Relaxed structures: Pm-3m NbIr3(110) on F-43m ZnTe(110)

4 cells of NbIr3(110) on 3 of ZnTe(110), with [001] along [1-1-2]; the film is strained by −4.2% and −4.2% in the plane and +2.8% along its normal. The learned potential PET-MAD placed the film on the substrate, for up to three pairs of terminations. DFT then relaxed up to 6 Å on each side of the interface, with the rest of the substrate held and the rest of the film rigid, and the same atoms of each slab alone.

The interface (60 Ir, 20 Nb, 27 Te and 27 Zn atoms), relaxed in r2SCAN+rVV10:
134
Lattice="4.303 6.0853 0 -8.606 6.0853 0 0 0 46.08" pbc="T T F"
Te -2.155 4.4 7.042
Te 2.148 4.4 7.042
Te -2.155 10.485 7.042
Zn -4.308 5.62 7.771
Zn -0.005 5.62 7.771
Zn -4.308 11.705 7.771
Zn -2.153 3.059 9.303
Zn 2.15 3.059 9.303
Zn -2.153 9.144 9.303
Te -0.003 1.528 9.408
Te -4.306 7.613 9.408
Te -0.003 7.614 9.408
Te -2.151 4.547 11.511
Te 2.152 4.547 11.511
Te -2.151 10.633 11.511
Zn -4.302 6.075 11.555
Zn 0.001 6.075 11.555
Zn -4.302 12.16 11.555
Te 0 1.521 13.678
Zn -2.151 3.043 13.678
Zn 2.151 3.043 13.678
Te -4.303 7.607 13.678
Te 0 7.607 13.678
Zn -2.151 9.128 13.678
Zn 0 0 15.829
Te -6.454 4.564 15.829
Te -2.151 4.564 15.829
Te 2.151 4.564 15.829
Zn -4.303 6.085 15.829
Zn 0 6.085 15.829
Te 0 1.521 17.981
Zn -2.151 3.043 17.981
Zn 2.151 3.043 17.981
Te -4.303 7.607 17.981
Te 0 7.607 17.981
Zn -2.151 9.128 17.981
Zn -0.033 5.949 20.002
Te -2.225 4.557 20.08
Te -6.481 4.658 20.111
Zn 4.18 6.033 20.119
Te 2.081 4.42 20.221
Zn -4.308 6.184 20.229
Zn -2.204 2.836 22.041
Te -0.11 7.58 22.01
Zn -2.194 9.153 22.155
Zn 1.94 2.765 22.329
Te -0.19 1.214 22.417
Te -4.315 7.638 22.482
Te -2.123 4.404 24.133
Zn -0.477 6.561 24.33
Te -1.574 10.177 24.846
Te 1.386 3.811 24.855
Zn -1.157 0.888 25.021
Zn -3.501 7.049 25.009
Ir -1.264 3.211 26.364
Ir -3.428 4.697 26.406
Ir 0.928 6.234 26.378
Ir -1.246 7.776 26.392
Ir 0.954 1.683 26.467
Ir 3.134 4.714 26.5
Ir -5.594 6.256 26.455
Ir -3.422 9.312 26.48
Nb -3.39 7.003 27.733
Nb -1.236 0.922 27.755
Ir -3.385 2.409 27.8
Nb -5.56 3.963 27.825
Nb 0.905 3.961 27.8
Ir -1.248 5.499 27.804
Ir -7.703 5.503 27.889
Ir -5.532 8.51 27.889
Ir -1.242 3.2 29.232
Ir -3.394 4.721 29.225
Ir 0.906 1.677 29.297
Ir 3.059 4.727 29.282
Ir -5.538 6.248 29.295
Ir 0.906 6.243 29.273
Ir -1.237 7.761 29.271
Ir -3.396 9.274 29.289
Nb -3.391 2.443 30.585
Nb -7.694 5.477 30.613
Nb -1.246 5.474 30.59
Nb -5.547 8.526 30.62
Ir -1.245 0.921 30.668
Ir -5.539 3.96 30.656
Ir 0.904 3.961 30.656
Ir -3.39 6.995 30.666
Ir 0.911 1.677 32.059
Ir -1.242 3.198 32.061
Ir -3.392 4.719 32.059
Ir 3.062 4.719 32.059
Ir -5.545 6.241 32.061
Ir 0.91 6.241 32.061
Ir -1.241 7.762 32.059
Ir -3.393 9.283 32.061
Nb -1.24 0.915 33.473
Ir -3.392 2.437 33.474
Nb -5.543 3.958 33.473
Nb 0.911 3.958 33.473
Ir -7.695 5.479 33.474
Ir -1.241 5.479 33.474
Nb -3.392 7.001 33.473
Ir -5.544 8.522 33.474
Ir 0.905 1.679 34.877
Ir -1.237 3.194 34.878
Ir -3.398 4.722 34.877
Ir 3.057 4.722 34.877
Ir -5.54 6.237 34.878
Ir 0.914 6.237 34.878
Ir -1.246 7.765 34.877
Ir -3.389 9.28 34.878
Ir -1.241 0.914 36.33
Nb -3.393 2.436 36.288
Ir -5.544 3.957 36.33
Ir 0.91 3.957 36.33
Nb -7.696 5.479 36.288
Nb -1.242 5.479 36.288
Ir -3.393 6.999 36.33
Nb -5.545 8.522 36.288
Ir 0.903 1.678 37.743
Ir -1.237 3.192 37.741
Ir -3.4 4.721 37.743
Ir 3.055 4.721 37.743
Ir -5.54 6.234 37.741
Ir 0.915 6.234 37.741
Ir -1.248 7.763 37.743
Ir -3.388 9.277 37.741
Nb -1.241 0.913 39.033
Ir -3.391 2.433 38.99
Nb -5.544 3.955 39.033
Nb 0.911 3.955 39.033
Ir -7.694 5.475 38.99
Ir -1.239 5.475 38.99
Nb -3.392 6.998 39.033
Ir -5.542 8.518 38.99

The strained slab of Pm-3m NbIr3(110) alone (60 Ir and 20 Nb atoms), relaxed in r2SCAN+rVV10:
80
Lattice="4.303 6.0853 0 -8.606 6.0853 0 0 0 25.6" pbc="T T F"
Ir 0.814 1.528 6.512
Ir -1.32 3.037 6.511
Ir -3.489 4.571 6.512
Ir 2.965 4.571 6.512
Ir -5.623 6.079 6.511
Ir 0.832 6.079 6.511
Ir -1.338 7.613 6.512
Ir -3.471 9.122 6.511
Nb 0.823 3.804 7.779
Nb -3.48 6.846 7.779
Nb 2.974 6.846 7.779
Nb -1.329 9.889 7.779
Ir -1.329 5.325 7.857
Ir -5.632 8.368 7.857
Ir 0.823 8.368 7.857
Ir -3.48 11.411 7.857
Ir 0.824 1.521 9.289
Ir -1.33 3.044 9.289
Ir -3.479 4.563 9.289
Ir 2.976 4.564 9.289
Ir -5.633 6.087 9.289
Ir 0.821 6.087 9.289
Ir -1.327 7.606 9.289
Ir -3.481 9.129 9.289
Nb -1.328 5.325 10.639
Nb -5.631 8.368 10.639
Nb 0.823 8.368 10.639
Nb -3.48 11.41 10.639
Ir 0.823 3.804 10.677
Ir -3.48 6.846 10.677
Ir 2.974 6.846 10.677
Ir -1.329 9.889 10.677
Ir 0.823 1.522 12.07
Ir -1.329 3.043 12.073
Ir -3.479 4.564 12.07
Ir 2.975 4.564 12.07
Ir -5.632 6.086 12.073
Ir 0.823 6.086 12.073
Ir -1.328 7.607 12.07
Ir -3.48 9.128 12.073
Nb 0.824 3.803 13.484
Ir -1.328 5.325 13.485
Nb -3.479 6.846 13.484
Nb 2.975 6.846 13.484
Ir -5.631 8.367 13.485
Ir 0.824 8.367 13.485
Nb -1.328 9.888 13.484
Ir -3.479 11.41 13.485
Ir 0.818 1.524 14.889
Ir -1.325 3.039 14.889
Ir -3.485 4.567 14.889
Ir 2.97 4.567 14.889
Ir -5.628 6.082 14.889
Ir 0.827 6.082 14.889
Ir -1.333 7.61 14.889
Ir -3.476 9.125 14.889
Ir 0.823 3.802 16.341
Nb -1.329 5.324 16.3
Ir -3.48 6.844 16.341
Ir 2.975 6.844 16.341
Nb -5.632 8.367 16.3
Nb 0.823 8.367 16.3
Ir -1.328 9.887 16.341
Nb -3.48 11.409 16.3
Ir 0.816 1.523 17.754
Ir -1.324 3.037 17.752
Ir -3.487 4.566 17.754
Ir 2.968 4.566 17.754
Ir -5.627 6.079 17.752
Ir 0.828 6.079 17.752
Ir -1.335 7.609 17.754
Ir -3.475 9.122 17.752
Nb 0.824 3.8 19.044
Ir -1.326 5.321 19.001
Nb -3.479 6.843 19.044
Nb 2.975 6.843 19.044
Ir -5.629 8.363 19.001
Ir 0.825 8.363 19.001
Nb -1.328 9.886 19.044
Ir -3.478 11.406 19.001

The interface (60 Ir, 20 Nb, 27 Te and 27 Zn atoms), relaxed in r2SCAN+rVV10:
134
Lattice="4.303 6.0853 0 -8.606 6.0853 0 0 0 46.08" pbc="T T F"
Te -2.155 4.4 7.008
Te 2.148 4.4 7.008
Te -2.155 10.485 7.008
Zn -4.308 5.62 7.736
Zn -0.005 5.62 7.736
Zn -4.308 11.705 7.736
Zn -2.153 3.059 9.269
Zn 2.15 3.059 9.269
Zn -2.153 9.144 9.269
Te -0.003 1.528 9.373
Te -4.306 7.613 9.373
Te -0.003 7.614 9.373
Te -2.151 4.547 11.477
Te 2.152 4.547 11.477
Zn -4.302 6.075 11.52
Zn 0.001 6.075 11.52
Te -2.151 10.633 11.477
Zn -4.302 12.16 11.52
Te 0 1.521 13.643
Zn -2.151 3.043 13.643
Zn 2.151 3.043 13.643
Te -4.303 7.607 13.643
Te 0 7.607 13.643
Zn -2.151 9.128 13.643
Zn 0 0 15.794
Te -6.454 4.564 15.794
Te -2.151 4.564 15.794
Te 2.151 4.564 15.794
Zn -4.303 6.085 15.794
Zn 0 6.085 15.794
Te 0 1.521 17.946
Zn -2.151 3.043 17.946
Zn 2.151 3.043 17.946
Te -4.303 7.607 17.946
Te 0 7.607 17.946
Zn -2.151 9.128 17.946
Te 2.143 4.595 20.047
Zn -4.324 6.024 20.046
Zn -0.023 0.022 20.105
Te -2.129 4.601 20.094
Zn 0.018 6.146 20.149
Te -2.189 10.623 20.089
Zn -2.171 8.866 22.048
Zn -6.419 8.989 22.011
Te -0.102 1.655 22.185
Te -4.334 7.439 22.235
Zn -2.275 3.254 22.346
Te 0.072 7.563 22.392
Te -2.116 10.597 24.135
Te 2.589 4.236 24.231
Zn -8.522 6.198 24.249
Te -2.53 4.762 24.732
Zn -5.26 6.905 24.799
Zn 0.659 7.041 25.043
Ir -7.239 5.966 26.424
Ir -5.183 8.829 26.419
Ir -2.907 2.844 26.503
Ir -0.879 5.793 26.545
Nb -5.055 4.331 26.56
Nb 1.247 4.334 26.61
Nb -3.002 7.339 26.567
Nb -0.842 1.309 26.657
Ir 3.477 5.072 27.831
Ir -0.837 8.143 27.782
Ir -2.997 9.653 27.788
Ir 1.328 2.033 27.946
Ir -5.128 6.606 27.931
Ir 1.307 6.6 27.872
Ir -0.831 3.564 27.984
Ir -2.979 5.082 28.05
Ir -0.842 1.264 29.344
Nb -7.306 5.823 29.341
Ir -2.958 7.417 29.315
Nb -5.109 8.914 29.347
Nb -3.014 2.785 29.371
Ir -5.17 4.306 29.352
Ir 1.34 4.337 29.37
Nb -0.814 5.873 29.38
Ir -5.134 6.614 30.747
Ir 1.319 2.044 30.768
Ir -0.833 3.566 30.779
Ir -2.99 5.093 30.768
Ir 3.469 5.093 30.796
Ir 1.329 6.605 30.796
Ir -0.843 8.138 30.806
Ir -2.978 9.65 30.811
Nb -0.834 1.286 32.194
Ir -2.985 2.808 32.195
Nb -5.137 4.329 32.194
Nb 1.318 4.329 32.194
Ir -7.288 5.85 32.195
Ir -0.834 5.85 32.195
Nb -2.985 7.371 32.194
Ir -5.137 8.893 32.195
Ir 1.317 2.047 33.609
Ir -0.834 3.569 33.606
Ir -2.986 5.09 33.609
Ir 3.468 5.09 33.609
Ir -5.137 6.611 33.606
Ir 1.317 6.611 33.606
Ir -0.835 8.133 33.609
Ir -2.986 9.654 33.606
Ir -0.835 1.287 34.993
Nb -2.986 2.809 35.028
Ir -5.138 4.329 34.993
Ir 1.317 4.329 34.993
Nb -7.289 5.852 35.028
Nb -0.835 5.852 35.028
Ir -2.986 7.372 34.993
Nb -5.138 8.894 35.028
Ir 1.313 2.049 36.403
Ir -0.832 3.565 36.401
Ir -2.99 5.092 36.403
Ir 3.464 5.092 36.403
Ir -5.135 6.608 36.401
Ir 1.32 6.608 36.401
Ir -0.839 8.135 36.403
Ir -2.983 9.65 36.401
Ir -2.985 2.808 37.77
Ir -7.288 5.851 37.77
Ir -0.834 5.851 37.77
Ir -5.137 8.894 37.77
Nb -0.836 1.287 37.902
Nb -5.139 4.33 37.902
Nb 1.315 4.33 37.902
Nb -2.988 7.373 37.902
Ir 1.319 2.046 39.122
Ir -0.834 3.567 39.123
Ir -2.984 5.089 39.122
Ir 3.47 5.089 39.122
Ir -5.137 6.61 39.123
Ir 1.317 6.61 39.123
Ir -0.833 8.131 39.122
Ir -2.986 9.652 39.123

The strained slab of Pm-3m NbIr3(110) alone (60 Ir and 20 Nb atoms), relaxed in r2SCAN+rVV10:
80
Lattice="4.303 6.0853 0 -8.606 6.0853 0 0 0 25.6" pbc="T T F"
Ir -2.992 2.812 6.507
Ir -7.296 5.854 6.507
Ir -0.842 5.854 6.507
Ir -5.144 8.897 6.507
Nb -0.841 1.291 6.566
Nb -5.144 4.333 6.566
Nb 1.31 4.333 6.566
Nb -2.993 7.376 6.566
Ir 1.313 2.049 7.768
Ir -0.844 3.574 7.771
Ir -2.99 5.092 7.77
Ir 3.464 5.092 7.768
Ir -5.147 6.617 7.769
Ir 1.308 6.617 7.768
Ir -0.839 8.135 7.767
Ir -2.995 9.66 7.769
Ir -0.841 1.29 9.23
Ir -5.144 4.333 9.23
Ir 1.31 4.333 9.23
Ir -2.993 7.376 9.23
Nb -2.993 2.811 9.299
Nb -7.296 5.855 9.299
Nb -0.841 5.855 9.299
Nb -5.144 8.897 9.299
Ir 1.304 2.055 10.7
Ir -0.835 3.568 10.7
Ir -2.999 5.098 10.699
Ir 3.456 5.098 10.7
Ir -5.138 6.611 10.7
Ir 1.317 6.611 10.7
Ir -0.847 8.141 10.7
Ir -2.987 9.653 10.7
Nb -0.841 1.29 12.117
Ir -2.992 2.812 12.117
Nb -5.144 4.333 12.117
Nb 1.311 4.333 12.117
Ir -7.295 5.854 12.117
Ir -0.841 5.854 12.117
Nb -2.992 7.376 12.117
Ir -5.144 8.897 12.117
Ir 1.31 2.051 13.531
Ir -0.841 3.573 13.529
Ir -2.993 5.094 13.531
Ir 3.461 5.094 13.531
Ir -5.144 6.615 13.529
Ir 1.31 6.615 13.529
Ir -0.842 8.137 13.531
Ir -2.993 9.658 13.529
Ir -0.842 1.291 14.915
Ir -5.145 4.333 14.915
Ir 1.31 4.333 14.915
Ir -2.993 7.376 14.915
Nb -2.993 2.813 14.951
Nb -7.296 5.856 14.951
Nb -0.842 5.856 14.951
Nb -5.145 8.899 14.951
Ir 1.306 2.054 16.325
Ir -0.839 3.569 16.324
Ir -2.997 5.096 16.325
Ir 3.457 5.096 16.325
Ir -5.142 6.612 16.324
Ir 1.313 6.612 16.324
Ir -0.846 8.139 16.325
Ir -2.99 9.655 16.324
Ir -2.992 2.812 17.692
Ir -7.295 5.855 17.692
Ir -0.841 5.855 17.692
Ir -5.144 8.898 17.692
Nb -0.843 1.292 17.825
Nb -5.146 4.334 17.825
Nb 1.308 4.334 17.825
Nb -2.995 7.377 17.825
Ir 1.312 2.05 19.045
Ir -0.841 3.571 19.046
Ir -2.991 5.093 19.045
Ir 3.463 5.093 19.045
Ir -5.144 6.614 19.046
Ir 1.31 6.614 19.046
Ir -0.84 8.136 19.045
Ir -2.993 9.657 19.046
